Relaxed crystal structures

CuAlTeS (Cc), relaxed in B3LYP:
{"group": "Cc", "cell": {"a": 8.2, "b": 8.201, "c": 6.908, "beta": 124.86}, "sites": [["Cu", "4a", 0, 0.1483, 0], ["Al", "4a", 0.0416, 0.3931, 0.4995], ["Te", "4a", 0.1513, 0.1249, 0.7501], ["S", "4a", 0.1435, 0.3841, 0.2497]]}

Cu16Al16GeTe15S16 (P1), relaxed in B3LYP:
{"group": "P1", "cell": {"a": 11.54, "b": 11.655, "c": 11.339, "alpha": 91.35, "beta": 88.45, "gamma": 89.9}, "sites": [["Ge", "1a", 0.472, 0.4123, 0.1116], ["Cu", "1a", 0.075, 0.0781, 0.0019], ["Cu", "1a", 0.5746, 0.074, -0.0004], ["Cu", "1a", 0.0757, 0.5705, -0.0009], ["Cu", "1a", 0.5523, 0.5763, 0.0151], ["Cu", "1a", 0.3013, 0.0542, 0.2499], ["Cu", "1a", 0.8046, 0.0479, 0.2525], ["Cu", "1a", 0.3754, 0.5896, 0.171], ["Cu", "1a", 0.8015, 0.5518, 0.2509], ["Cu", "1a", 0.3227, 0.3249, 0.4986], ["Cu", "1a", 0.8247, 0.3238, 0.5038], ["Cu", "1a", 0.3218, 0.8208, 0.4977], ["Cu", "1a", 0.826, 0.8228, 0.5007], ["Cu", "1a", 0.0506, 0.3026, 0.7515], ["Cu", "1a", 0.5481, 0.2999, 0.7501], ["Cu", "1a", 0.0499, 0.7993, 0.7506], ["Cu", "1a", 0.5509, 0.805, 0.746], ["Al", "1a", 0.0921, 0.3013, 0.2535], ["Al", "1a", 0.5973, 0.3042, 0.2456], ["Al", "1a", 0.0958, 0.7997, 0.2498], ["Al", "1a", 0.5931, 0.804, 0.2513], ["Al", "1a", 0.331, 0.2864, 0.0032], ["Al", "1a", 0.823, 0.2805, 0.0043], ["Al", "1a", 0.3242, 0.7902, -0.0072], ["Al", "1a", 0.8239, 0.7843, 0.0012], ["Al", "1a", 0.3414, 0.0524, 0.7468], ["Al", "1a", 0.8419, 0.0516, 0.7502], ["Al", "1a", 0.3406, 0.5516, 0.7484], ["Al", "1a", 0.834, 0.5528, 0.756], ["Al", "1a", 0.0742, 0.0325, 0.4996], ["Al", "1a", 0.573, 0.0359, 0.4984], ["Al", "1a", 0.0718, 0.5288, 0.501], ["Al", "1a", 0.5753, 0.5296, 0.4983], ["Te", "1a", 0.4518, 0.178, 0.3725], ["Te", "1a", 0.9492, 0.1733, 0.3766], ["Te", "1a", 0.4516, 0.6715, 0.3717], ["Te", "1a", 0.9521, 0.6737, 0.3748], ["Te", "1a", 0.9505, 0.424, 0.1258], ["Te", "1a", 0.4508, 0.9264, 0.1249], ["Te", "1a", 0.9538, 0.9231, 0.125], ["Te", "1a", 0.2023, 0.423, 0.8747], ["Te", "1a", 0.685, 0.4232, 0.8895], ["Te", "1a", 0.1975, 0.9284, 0.8719], ["Te", "1a", 0.7006, 0.924, 0.8746], ["Te", "1a", 0.1993, 0.1754, 0.6241], ["Te", "1a", 0.6998, 0.1751, 0.6266], ["Te", "1a", 0.1982, 0.6732, 0.624], ["Te", "1a", 0.6986, 0.6739, 0.6244], ["S", "1a", 0.2025, 0.1859, 0.126], ["S", "1a", 0.7049, 0.1768, 0.127], ["S", "1a", 0.2053, 0.6862, 0.1165], ["S", "1a", 0.7011, 0.685, 0.1262], ["S", "1a", 0.1898, 0.4206, 0.378], ["S", "1a", 0.697, 0.4226, 0.3768], ["S", "1a", 0.1938, 0.9237, 0.3739], ["S", "1a", 0.693, 0.9241, 0.3767], ["S", "1a", 0.451, 0.4326, 0.6241], ["S", "1a", 0.9455, 0.4338, 0.6319], ["S", "1a", 0.4499, 0.9331, 0.6208], ["S", "1a", 0.9512, 0.9326, 0.6253], ["S", "1a", 0.442, 0.1711, 0.8733], ["S", "1a", 0.9406, 0.1755, 0.8751], ["S", "1a", 0.4414, 0.6784, 0.8692], ["S", "1a", 0.9398, 0.6719, 0.8769]]}

TlCu16Al15Te16S16 (P1), relaxed in B3LYP:
{"group": "P1", "cell": {"a": 11.635, "b": 11.627, "c": 11.414, "alpha": 91.11, "beta": 89.04, "gamma": 89.95}, "sites": [["Tl", "1a", 0.3243, 0.2885, -0.0009], ["Cu", "1a", 0.0702, 0.0724, 0.0028], ["Cu", "1a", 0.5764, 0.0702, -0.0019], ["Cu", "1a", 0.0733, 0.5767, 0.0017], ["Cu", "1a", 0.5774, 0.575, 0.0001], ["Cu", "1a", 0.2992, 0.0482, 0.2541], ["Cu", "1a", 0.8013, 0.0503, 0.2504], ["Cu", "1a", 0.2983, 0.5529, 0.2555], ["Cu", "1a", 0.803, 0.5502, 0.2503], ["Cu", "1a", 0.324, 0.3223, 0.5006], ["Cu", "1a", 0.8239, 0.3246, 0.502], ["Cu", "1a", 0.3236, 0.824, 0.4986], ["Cu", "1a", 0.8246, 0.8232, 0.5007], ["Cu", "1a", 0.0488, 0.2979, 0.7473], ["Cu", "1a", 0.5545, 0.3, 0.7446], ["Cu", "1a", 0.0528, 0.8017, 0.7519], ["Cu", "1a", 0.552, 0.7997, 0.7498], ["Al", "1a", 0.0872, 0.2983, 0.2549], ["Al", "1a", 0.5957, 0.301, 0.2527], ["Al", "1a", 0.0915, 0.801, 0.2503], ["Al", "1a", 0.5925, 0.8016, 0.2488], ["Al", "1a", 0.8236, 0.2829, -0.0003], ["Al", "1a", 0.3236, 0.7835, -0.0003], ["Al", "1a", 0.824, 0.782, -0.0001], ["Al", "1a", 0.346, 0.0472, 0.746], ["Al", "1a", 0.8425, 0.0501, 0.75], ["Al", "1a", 0.3429, 0.5552, 0.7459], ["Al", "1a", 0.842, 0.5514, 0.75], ["Al", "1a", 0.073, 0.032, 0.5013], ["Al", "1a", 0.5744, 0.0316, 0.4983], ["Al", "1a", 0.0729, 0.5332, 0.4998], ["Al", "1a", 0.5748, 0.533, 0.4999], ["Te", "1a", 0.4513, 0.1748, 0.3746], ["Te", "1a", 0.9463, 0.173, 0.3792], ["Te", "1a", 0.4518, 0.676, 0.3759], ["Te", "1a", 0.9498, 0.6748, 0.3749], ["Te", "1a", 0.4593, 0.4377, 0.1376], ["Te", "1a", 0.951, 0.4239, 0.125], ["Te", "1a", 0.4498, 0.9255, 0.1254], ["Te", "1a", 0.9489, 0.9231, 0.1256], ["Te", "1a", 0.1898, 0.4364, 0.8626], ["Te", "1a", 0.7001, 0.4244, 0.8739], ["Te", "1a", 0.2014, 0.9266, 0.8754], ["Te", "1a", 0.7017, 0.9226, 0.8743], ["Te", "1a", 0.2012, 0.1731, 0.6252], ["Te", "1a", 0.7024, 0.1724, 0.6228], ["Te", "1a", 0.1994, 0.6772, 0.6226], ["Te", "1a", 0.7007, 0.6748, 0.625], ["S", "1a", 0.1883, 0.1718, 0.1391], ["S", "1a", 0.7011, 0.1834, 0.1247], ["S", "1a", 0.2013, 0.6837, 0.1259], ["S", "1a", 0.7023, 0.6836, 0.1254], ["S", "1a", 0.1899, 0.4231, 0.3763], ["S", "1a", 0.6944, 0.4242, 0.3773], ["S", "1a", 0.1903, 0.9222, 0.377], ["S", "1a", 0.6924, 0.9231, 0.3742], ["S", "1a", 0.4513, 0.4342, 0.6241], ["S", "1a", 0.9499, 0.4339, 0.6243], ["S", "1a", 0.4525, 0.9292, 0.6209], ["S", "1a", 0.9514, 0.932, 0.6261], ["S", "1a", 0.4573, 0.1635, 0.8601], ["S", "1a", 0.9414, 0.1735, 0.875], ["S", "1a", 0.4417, 0.6741, 0.875], ["S", "1a", 0.9414, 0.6744, 0.8749]]}

Cu16Al16SnTe15S16 (P1), relaxed in B3LYP:
{"group": "P1", "cell": {"a": 11.603, "b": 11.634, "c": 11.342, "alpha": 91.24, "beta": 88.32, "gamma": 90.04}, "sites": [["Sn", "1a", 0.4667, 0.4366, 0.117], ["Cu", "1a", 0.0737, 0.0763, -0.0005], ["Cu", "1a", 0.574, 0.0742, 0.0001], ["Cu", "1a", 0.0737, 0.5705, -0.0023], ["Cu", "1a", 0.5719, 0.5931, 0.0001], ["Cu", "1a", 0.3013, 0.0535, 0.2506], ["Cu", "1a", 0.8032, 0.0495, 0.2529], ["Cu", "1a", 0.2935, 0.5676, 0.2536], ["Cu", "1a", 0.8018, 0.5487, 0.2537], ["Cu", "1a", 0.3268, 0.3223, 0.499], ["Cu", "1a", 0.8266, 0.3239, 0.5051], ["Cu", "1a", 0.3243, 0.8211, 0.4986], ["Cu", "1a", 0.825, 0.8232, 0.5015], ["Cu", "1a", 0.0514, 0.3021, 0.7502], ["Cu", "1a", 0.5491, 0.2984, 0.7513], ["Cu", "1a", 0.0514, 0.8004, 0.7503], ["Cu", "1a", 0.5511, 0.8049, 0.747], ["Al", "1a", 0.0917, 0.2997, 0.2484], ["Al", "1a", 0.5973, 0.3047, 0.2468], ["Al", "1a", 0.0915, 0.8029, 0.2495], ["Al", "1a", 0.593, 0.8027, 0.2493], ["Al", "1a", 0.3289, 0.2858, 0.0061], ["Al", "1a", 0.8233, 0.2793, 0.0027], ["Al", "1a", 0.3238, 0.7854, -0.0022], ["Al", "1a", 0.8257, 0.7855, 0], ["Al", "1a", 0.3422, 0.0515, 0.7485], ["Al", "1a", 0.8421, 0.0511, 0.7497], ["Al", "1a", 0.3405, 0.5498, 0.7496], ["Al", "1a", 0.838, 0.5518, 0.7537], ["Al", "1a", 0.0753, 0.0326, 0.4998], ["Al", "1a", 0.5731, 0.0341, 0.4992], ["Al", "1a", 0.0741, 0.533, 0.4995], ["Al", "1a", 0.5776, 0.5283, 0.5013], ["Te", "1a", 0.4533, 0.175, 0.3729], ["Te", "1a", 0.9513, 0.1746, 0.3775], ["Te", "1a", 0.4538, 0.6694, 0.374], ["Te", "1a", 0.951, 0.6743, 0.375], ["Te", "1a", 0.9496, 0.4234, 0.125], ["Te", "1a", 0.45, 0.9243, 0.1256], ["Te", "1a", 0.9518, 0.9261, 0.1251], ["Te", "1a", 0.2001, 0.4222, 0.8741], ["Te", "1a", 0.6915, 0.4228, 0.8845], ["Te", "1a", 0.1991, 0.9255, 0.8742], ["Te", "1a", 0.7007, 0.9242, 0.8751], ["Te", "1a", 0.2006, 0.1749, 0.6241], ["Te", "1a", 0.7003, 0.1738, 0.6263], ["Te", "1a", 0.2004, 0.6737, 0.6244], ["Te", "1a", 0.6997, 0.6739, 0.6262], ["S", "1a", 0.1999, 0.1816, 0.125], ["S", "1a", 0.705, 0.1768, 0.1269], ["S", "1a", 0.1985, 0.6851, 0.1213], ["S", "1a", 0.7053, 0.6859, 0.1268], ["S", "1a", 0.1952, 0.4249, 0.3695], ["S", "1a", 0.6989, 0.4208, 0.381], ["S", "1a", 0.1932, 0.9229, 0.3743], ["S", "1a", 0.692, 0.9223, 0.3766], ["S", "1a", 0.4515, 0.4315, 0.6255], ["S", "1a", 0.9502, 0.4342, 0.6282], ["S", "1a", 0.4502, 0.9319, 0.6223], ["S", "1a", 0.9518, 0.9324, 0.625], ["S", "1a", 0.4412, 0.1711, 0.8745], ["S", "1a", 0.9414, 0.1746, 0.8737], ["S", "1a", 0.4402, 0.6784, 0.8694], ["S", "1a", 0.9411, 0.6728, 0.8756]]}

PbCu16Al16Te15S16 (P1), relaxed in B3LYP:
{"group": "P1", "cell": {"a": 11.627, "b": 11.633, "c": 11.347, "alpha": 91.32, "beta": 88.4, "gamma": 90.05}, "sites": [["Pb", "1a", 0.4711, 0.4431, 0.115], ["Cu", "1a", 0.0739, 0.0766, -0.0004], ["Cu", "1a", 0.5739, 0.0746, -0.0002], ["Cu", "1a", 0.0734, 0.5702, -0.0029], ["Cu", "1a", 0.5792, 0.6016, -0.0077], ["Cu", "1a", 0.3011, 0.0539, 0.2507], ["Cu", "1a", 0.8031, 0.0489, 0.2532], ["Cu", "1a", 0.2813, 0.5718, 0.2627], ["Cu", "1a", 0.8027, 0.5476, 0.2549], ["Cu", "1a", 0.3277, 0.3212, 0.5002], ["Cu", "1a", 0.8267, 0.3232, 0.5063], ["Cu", "1a", 0.3245, 0.8196, 0.4974], ["Cu", "1a", 0.8247, 0.8233, 0.5015], ["Cu", "1a", 0.0517, 0.3018, 0.7505], ["Cu", "1a", 0.5489, 0.2979, 0.7519], ["Cu", "1a", 0.0517, 0.8007, 0.7503], ["Cu", "1a", 0.5514, 0.8057, 0.7461], ["Al", "1a", 0.0907, 0.2993, 0.2489], ["Al", "1a", 0.5987, 0.3041, 0.2475], ["Al", "1a", 0.091, 0.8034, 0.2496], ["Al", "1a", 0.5929, 0.8026, 0.2485], ["Al", "1a", 0.3287, 0.2863, 0.0073], ["Al", "1a", 0.8236, 0.279, 0.0026], ["Al", "1a", 0.3239, 0.7855, -0.002], ["Al", "1a", 0.8267, 0.7865, -0.0004], ["Al", "1a", 0.3424, 0.0509, 0.7486], ["Al", "1a", 0.8422, 0.0511, 0.7495], ["Al", "1a", 0.3403, 0.5496, 0.7494], ["Al", "1a", 0.8381, 0.5522, 0.7534], ["Al", "1a", 0.0754, 0.0323, 0.5], ["Al", "1a", 0.5726, 0.0337, 0.4991], ["Al", "1a", 0.0726, 0.5332, 0.5011], ["Al", "1a", 0.5779, 0.5277, 0.5014], ["Te", "1a", 0.4537, 0.175, 0.3728], ["Te", "1a", 0.951, 0.1742, 0.3781], ["Te", "1a", 0.454, 0.667, 0.3715], ["Te", "1a", 0.9508, 0.6746, 0.3754], ["Te", "1a", 0.9497, 0.4233, 0.125], ["Te", "1a", 0.45, 0.9245, 0.1256], ["Te", "1a", 0.9522, 0.9268, 0.1252], ["Te", "1a", 0.2, 0.4224, 0.8738], ["Te", "1a", 0.693, 0.4229, 0.8834], ["Te", "1a", 0.1992, 0.9255, 0.8746], ["Te", "1a", 0.701, 0.9246, 0.8749], ["Te", "1a", 0.2008, 0.1744, 0.6245], ["Te", "1a", 0.6999, 0.1733, 0.6265], ["Te", "1a", 0.2005, 0.6739, 0.6243], ["Te", "1a", 0.6995, 0.6741, 0.6259], ["S", "1a", 0.1992, 0.1816, 0.1257], ["S", "1a", 0.7059, 0.1761, 0.1267], ["S", "1a", 0.1979, 0.6852, 0.1215], ["S", "1a", 0.7071, 0.687, 0.1266], ["S", "1a", 0.1929, 0.4241, 0.3723], ["S", "1a", 0.7, 0.4203, 0.3826], ["S", "1a", 0.1932, 0.9229, 0.3743], ["S", "1a", 0.6915, 0.9219, 0.3765], ["S", "1a", 0.4518, 0.4316, 0.6257], ["S", "1a", 0.9499, 0.4342, 0.629], ["S", "1a", 0.4498, 0.9313, 0.6216], ["S", "1a", 0.9519, 0.9324, 0.625], ["S", "1a", 0.4407, 0.171, 0.8746], ["S", "1a", 0.9417, 0.1744, 0.8736], ["S", "1a", 0.44, 0.6796, 0.8682], ["S", "1a", 0.9414, 0.6733, 0.8753]]}

Cu16Al16GeTe16S15 (P1), relaxed in B3LYP:
{"group": "P1", "cell": {"a": 11.661, "b": 11.665, "c": 11.411, "alpha": 91.27, "beta": 89.25, "gamma": 90.12}, "sites": [["Ge", "1a", 0.2285, 0.1736, 0.1443], ["Cu", "1a", 0.0438, 0.043, -0.0311], ["Cu", "1a", 0.5735, 0.0728, -0.0029], ["Cu", "1a", 0.0741, 0.5693, 0.0011], ["Cu", "1a", 0.5757, 0.5724, 0.0009], ["Cu", "1a", 0.3026, 0.0307, 0.2594], ["Cu", "1a", 0.8009, 0.0543, 0.2523], ["Cu", "1a", 0.3023, 0.5496, 0.252], ["Cu", "1a", 0.8018, 0.5469, 0.2511], ["Cu", "1a", 0.3225, 0.3249, 0.5006], ["Cu", "1a", 0.824, 0.3237, 0.501], ["Cu", "1a", 0.3272, 0.8183, 0.5037], ["Cu", "1a", 0.824, 0.8227, 0.5004], ["Cu", "1a", 0.0547, 0.3034, 0.7478], ["Cu", "1a", 0.5549, 0.3048, 0.7437], ["Cu", "1a", 0.0527, 0.8034, 0.7534], ["Cu", "1a", 0.5531, 0.7994, 0.7508], ["Al", "1a", 0.0944, 0.3038, 0.2539], ["Al", "1a", 0.5902, 0.302, 0.2469], ["Al", "1a", 0.0927, 0.798, 0.2512], ["Al", "1a", 0.5952, 0.7977, 0.2492], ["Al", "1a", 0.3294, 0.279, -0.0112], ["Al", "1a", 0.8222, 0.2841, 0.0006], ["Al", "1a", 0.3261, 0.7812, 0.0024], ["Al", "1a", 0.8233, 0.781, -0.0002], ["Al", "1a", 0.3464, 0.0534, 0.7451], ["Al", "1a", 0.8388, 0.05, 0.7462], ["Al", "1a", 0.342, 0.5518, 0.7493], ["Al", "1a", 0.8424, 0.5522, 0.7504], ["Al", "1a", 0.0716, 0.0326, 0.4992], ["Al", "1a", 0.5731, 0.0317, 0.4968], ["Al", "1a", 0.0727, 0.5367, 0.5032], ["Al", "1a", 0.574, 0.5326, 0.4989], ["Te", "1a", 0.4486, 0.1746, 0.3729], ["Te", "1a", 0.9495, 0.1761, 0.3774], ["Te", "1a", 0.4527, 0.674, 0.3744], ["Te", "1a", 0.9493, 0.6743, 0.375], ["Te", "1a", 0.4501, 0.4248, 0.1225], ["Te", "1a", 0.9491, 0.4234, 0.1256], ["Te", "1a", 0.4559, 0.9199, 0.1255], ["Te", "1a", 0.9479, 0.9219, 0.1289], ["Te", "1a", 0.2033, 0.4255, 0.8728], ["Te", "1a", 0.7017, 0.4253, 0.8736], ["Te", "1a", 0.2082, 0.9267, 0.8751], ["Te", "1a", 0.7019, 0.9239, 0.875], ["Te", "1a", 0.2004, 0.1729, 0.6236], ["Te", "1a", 0.6994, 0.1731, 0.6214], ["Te", "1a", 0.2, 0.6766, 0.6288], ["Te", "1a", 0.7006, 0.6736, 0.6248], ["S", "1a", 0.6999, 0.1841, 0.124], ["S", "1a", 0.2014, 0.6835, 0.1249], ["S", "1a", 0.7036, 0.6812, 0.125], ["S", "1a", 0.1898, 0.4299, 0.3813], ["S", "1a", 0.6896, 0.4222, 0.3751], ["S", "1a", 0.1888, 0.9147, 0.3831], ["S", "1a", 0.6915, 0.9234, 0.3743], ["S", "1a", 0.451, 0.4357, 0.6234], ["S", "1a", 0.9505, 0.4359, 0.6258], ["S", "1a", 0.4529, 0.933, 0.6231], ["S", "1a", 0.9509, 0.9337, 0.6259], ["S", "1a", 0.4503, 0.1747, 0.8641], ["S", "1a", 0.9375, 0.1759, 0.8704], ["S", "1a", 0.4414, 0.674, 0.8752], ["S", "1a", 0.942, 0.6746, 0.8759]]}

Cu16Al16SiTe16S15 (P1), no spin, relaxed in B3LYP:
{"group": "P1", "cell": {"a": 11.684, "b": 11.582, "c": 11.384, "alpha": 90.58, "beta": 88.84, "gamma": 90.07}, "sites": [["Si", "1a", 0.1869, 0.3972, 0.3943], ["Cu", "1a", 0.0711, 0.0706, -0.0062], ["Cu", "1a", 0.5754, 0.0722, -0.0011], ["Cu", "1a", 0.0768, 0.5756, 0.0016], ["Cu", "1a", 0.5716, 0.5779, 0.0013], ["Cu", "1a", 0.3026, 0.0496, 0.2479], ["Cu", "1a", 0.7978, 0.0443, 0.2486], ["Cu", "1a", 0.3586, 0.4728, 0.3248], ["Cu", "1a", 0.8059, 0.55, 0.2511], ["Cu", "1a", 0.3411, 0.3327, 0.4978], ["Cu", "1a", 0.8237, 0.3235, 0.5014], ["Cu", "1a", 0.3198, 0.8229, 0.5], ["Cu", "1a", 0.83, 0.8226, 0.4994], ["Cu", "1a", 0.0506, 0.3032, 0.7508], ["Cu", "1a", 0.5561, 0.299, 0.7538], ["Cu", "1a", 0.0507, 0.8014, 0.7517], ["Cu", "1a", 0.55, 0.8024, 0.7492], ["Al", "1a", 0.0903, 0.2883, 0.2415], ["Al", "1a", 0.5976, 0.2987, 0.2474], ["Al", "1a", 0.0935, 0.8012, 0.2453], ["Al", "1a", 0.5918, 0.7979, 0.2477], ["Al", "1a", 0.3224, 0.279, -0.0017], ["Al", "1a", 0.8251, 0.2827, -0.0014], ["Al", "1a", 0.3212, 0.7874, -0.0035], ["Al", "1a", 0.8236, 0.7828, -0.0001], ["Al", "1a", 0.3435, 0.057, 0.7426], ["Al", "1a", 0.8429, 0.0509, 0.7479], ["Al", "1a", 0.3432, 0.5531, 0.7509], ["Al", "1a", 0.8377, 0.5533, 0.7556], ["Al", "1a", 0.0716, 0.0345, 0.4929], ["Al", "1a", 0.577, 0.0292, 0.4979], ["Al", "1a", 0.0682, 0.5301, 0.5114], ["Al", "1a", 0.5799, 0.5342, 0.5025], ["Te", "1a", 0.4559, 0.1708, 0.3725], ["Te", "1a", 0.9419, 0.1705, 0.3714], ["Te", "1a", 0.4513, 0.6729, 0.3788], ["Te", "1a", 0.9538, 0.6739, 0.3746], ["Te", "1a", 0.4523, 0.42, 0.1236], ["Te", "1a", 0.9515, 0.4225, 0.1229], ["Te", "1a", 0.4512, 0.924, 0.1236], ["Te", "1a", 0.9486, 0.9248, 0.1232], ["Te", "1a", 0.2015, 0.4246, 0.8753], ["Te", "1a", 0.6973, 0.4253, 0.8798], ["Te", "1a", 0.201, 0.9305, 0.867], ["Te", "1a", 0.7007, 0.9244, 0.8733], ["Te", "1a", 0.1991, 0.1864, 0.6128], ["Te", "1a", 0.6997, 0.1728, 0.6242], ["Te", "1a", 0.1988, 0.6758, 0.6287], ["Te", "1a", 0.702, 0.6783, 0.6263], ["S", "1a", 0.7031, 0.1802, 0.1226], ["S", "1a", 0.1998, 0.6895, 0.1184], ["S", "1a", 0.7015, 0.6811, 0.1252], ["S", "1a", 0.2005, 0.1732, 0.1168], ["S", "1a", 0.6934, 0.4236, 0.3746], ["S", "1a", 0.1913, 0.9245, 0.3728], ["S", "1a", 0.6916, 0.9181, 0.3742], ["S", "1a", 0.4601, 0.4355, 0.6326], ["S", "1a", 0.9418, 0.4335, 0.6336], ["S", "1a", 0.4494, 0.9341, 0.6221], ["S", "1a", 0.954, 0.9351, 0.6242], ["S", "1a", 0.4419, 0.1737, 0.8724], ["S", "1a", 0.9413, 0.1743, 0.8719], ["S", "1a", 0.441, 0.6766, 0.8753], ["S", "1a", 0.9409, 0.6746, 0.8764]]}

Cu16Al16SnTe15S16 (P1), no spin, relaxed in B3LYP:
{"group": "P1", "cell": {"a": 11.564, "b": 11.696, "c": 11.357, "alpha": 91.36, "beta": 88.28, "gamma": 89.91}, "sites": [["Sn", "1a", 0.4735, 0.4169, 0.1105], ["Cu", "1a", 0.0731, 0.0781, 0.0006], ["Cu", "1a", 0.5747, 0.074, -0.0002], ["Cu", "1a", 0.0752, 0.5703, -0.0013], ["Cu", "1a", 0.555, 0.5964, 0.0112], ["Cu", "1a", 0.3012, 0.0547, 0.2494], ["Cu", "1a", 0.8055, 0.0471, 0.2534], ["Cu", "1a", 0.3727, 0.6055, 0.1733], ["Cu", "1a", 0.8025, 0.5516, 0.2517], ["Cu", "1a", 0.3238, 0.3245, 0.4983], ["Cu", "1a", 0.8264, 0.3233, 0.5067], ["Cu", "1a", 0.3212, 0.8216, 0.4979], ["Cu", "1a", 0.8265, 0.8227, 0.501], ["Cu", "1a", 0.0499, 0.3023, 0.7499], ["Cu", "1a", 0.548, 0.3003, 0.7513], ["Cu", "1a", 0.0497, 0.7987, 0.7504], ["Cu", "1a", 0.5513, 0.8071, 0.7442], ["Al", "1a", 0.0909, 0.3005, 0.2537], ["Al", "1a", 0.6044, 0.3006, 0.2512], ["Al", "1a", 0.0948, 0.8013, 0.2498], ["Al", "1a", 0.5937, 0.8053, 0.2522], ["Al", "1a", 0.3255, 0.2818, -0.0017], ["Al", "1a", 0.8235, 0.2801, 0.0041], ["Al", "1a", 0.3234, 0.7923, -0.0083], ["Al", "1a", 0.8249, 0.7857, 0.0009], ["Al", "1a", 0.3406, 0.0513, 0.745], ["Al", "1a", 0.8419, 0.0515, 0.7501], ["Al", "1a", 0.3398, 0.5518, 0.7474], ["Al", "1a", 0.8339, 0.5528, 0.7565], ["Al", "1a", 0.0742, 0.0326, 0.4997], ["Al", "1a", 0.5737, 0.0357, 0.4992], ["Al", "1a", 0.0717, 0.5288, 0.5007], ["Al", "1a", 0.5767, 0.5296, 0.4996], ["Te", "1a", 0.4536, 0.1769, 0.3732], ["Te", "1a", 0.949, 0.1728, 0.3777], ["Te", "1a", 0.4539, 0.6736, 0.3746], ["Te", "1a", 0.9527, 0.6739, 0.3746], ["Te", "1a", 0.9505, 0.4234, 0.1258], ["Te", "1a", 0.4508, 0.9264, 0.125], ["Te", "1a", 0.9538, 0.9238, 0.1249], ["Te", "1a", 0.2003, 0.4232, 0.8724], ["Te", "1a", 0.6853, 0.4236, 0.8909], ["Te", "1a", 0.1965, 0.9289, 0.8708], ["Te", "1a", 0.701, 0.9242, 0.8746], ["Te", "1a", 0.1996, 0.1749, 0.6232], ["Te", "1a", 0.6995, 0.1745, 0.6277], ["Te", "1a", 0.1978, 0.6729, 0.6231], ["Te", "1a", 0.6992, 0.6738, 0.6254], ["S", "1a", 0.1995, 0.1839, 0.1257], ["S", "1a", 0.7076, 0.1745, 0.1271], ["S", "1a", 0.2026, 0.6895, 0.1145], ["S", "1a", 0.7029, 0.6872, 0.1271], ["S", "1a", 0.1887, 0.4188, 0.3787], ["S", "1a", 0.7006, 0.4225, 0.3808], ["S", "1a", 0.1936, 0.9242, 0.3737], ["S", "1a", 0.6938, 0.9243, 0.3776], ["S", "1a", 0.4513, 0.4328, 0.6243], ["S", "1a", 0.9457, 0.4344, 0.6324], ["S", "1a", 0.4497, 0.9327, 0.6198], ["S", "1a", 0.9513, 0.9326, 0.6253], ["S", "1a", 0.4407, 0.1687, 0.8711], ["S", "1a", 0.9406, 0.1755, 0.8741], ["S", "1a", 0.4396, 0.6819, 0.8655], ["S", "1a", 0.9397, 0.6719, 0.8769]]}

Cu15InAl16Te16S16 (P1), no spin, relaxed in B3LYP:
{"group": "P1", "cell": {"a": 11.726, "b": 11.661, "c": 11.39, "alpha": 91.13, "beta": 88.04, "gamma": 89.76}, "sites": [["Al", "1a", 0.3243, 0.2885, -0.0009], ["Cu", "1a", 0.0758, 0.0743, -0.0072], ["Cu", "1a", 0.5752, 0.0763, -0.0013], ["Cu", "1a", 0.0737, 0.5754, -0.0064], ["Cu", "1a", 0.5746, 0.5749, 0.0002], ["Cu", "1a", 0.3029, 0.0582, 0.2398], ["Cu", "1a", 0.8019, 0.0533, 0.2452], ["Cu", "1a", 0.298, 0.5546, 0.2465], ["Cu", "1a", 0.8015, 0.5534, 0.2462], ["Cu", "1a", 0.3248, 0.3228, 0.4964], ["Cu", "1a", 0.8254, 0.3324, 0.4952], ["In", "1a", 0.3171, 0.8654, 0.5077], ["Cu", "1a", 0.8242, 0.8259, 0.4961], ["Cu", "1a", 0.0541, 0.3004, 0.7449], ["Cu", "1a", 0.5548, 0.3047, 0.7497], ["Cu", "1a", 0.0525, 0.8039, 0.7444], ["Cu", "1a", 0.5607, 0.7922, 0.7587], ["Al", "1a", 0.0909, 0.304, 0.2432], ["Al", "1a", 0.592, 0.3029, 0.2466], ["Al", "1a", 0.0798, 0.8018, 0.2342], ["Al", "1a", 0.5927, 0.8035, 0.2481], ["Al", "1a", 0.8249, 0.2852, -0.0043], ["Al", "1a", 0.3239, 0.7847, -0.0045], ["Al", "1a", 0.8218, 0.7838, -0.0064], ["Al", "1a", 0.3506, 0.0598, 0.7512], ["Al", "1a", 0.8433, 0.0541, 0.7463], ["Al", "1a", 0.3432, 0.5475, 0.7479], ["Al", "1a", 0.8431, 0.5525, 0.7458], ["Al", "1a", 0.0654, 0.0404, 0.4899], ["Al", "1a", 0.5862, 0.0438, 0.5014], ["Al", "1a", 0.0715, 0.5291, 0.4939], ["Al", "1a", 0.5759, 0.5319, 0.4969], ["Te", "1a", 0.4532, 0.1732, 0.3726], ["Te", "1a", 0.945, 0.1835, 0.3683], ["Te", "1a", 0.4546, 0.6704, 0.3708], ["Te", "1a", 0.9499, 0.6745, 0.3711], ["Te", "1a", 0.4498, 0.4269, 0.1246], ["Te", "1a", 0.95, 0.427, 0.1192], ["Te", "1a", 0.4506, 0.9241, 0.1218], ["Te", "1a", 0.9442, 0.9258, 0.1125], ["Te", "1a", 0.2007, 0.4234, 0.8718], ["Te", "1a", 0.7021, 0.4278, 0.8734], ["Te", "1a", 0.2055, 0.9265, 0.8671], ["Te", "1a", 0.7031, 0.9272, 0.8735], ["Te", "1a", 0.202, 0.1714, 0.6184], ["Te", "1a", 0.7096, 0.1856, 0.623], ["Te", "1a", 0.1942, 0.6606, 0.6264], ["Te", "1a", 0.7018, 0.6736, 0.6205], ["S", "1a", 0.2003, 0.1865, 0.1183], ["S", "1a", 0.7014, 0.1858, 0.1207], ["S", "1a", 0.1992, 0.6846, 0.1185], ["S", "1a", 0.7007, 0.6851, 0.1218], ["S", "1a", 0.1913, 0.423, 0.3689], ["S", "1a", 0.6922, 0.4248, 0.3696], ["S", "1a", 0.1606, 0.9456, 0.3375], ["S", "1a", 0.6932, 0.9264, 0.3721], ["S", "1a", 0.4527, 0.4319, 0.6212], ["S", "1a", 0.9507, 0.4324, 0.6216], ["S", "1a", 0.4925, 0.9579, 0.6555], ["S", "1a", 0.9513, 0.9356, 0.6191], ["S", "1a", 0.4442, 0.1813, 0.8769], ["S", "1a", 0.9429, 0.1753, 0.8706], ["S", "1a", 0.4408, 0.6714, 0.8723], ["S", "1a", 0.9414, 0.6754, 0.869]]}
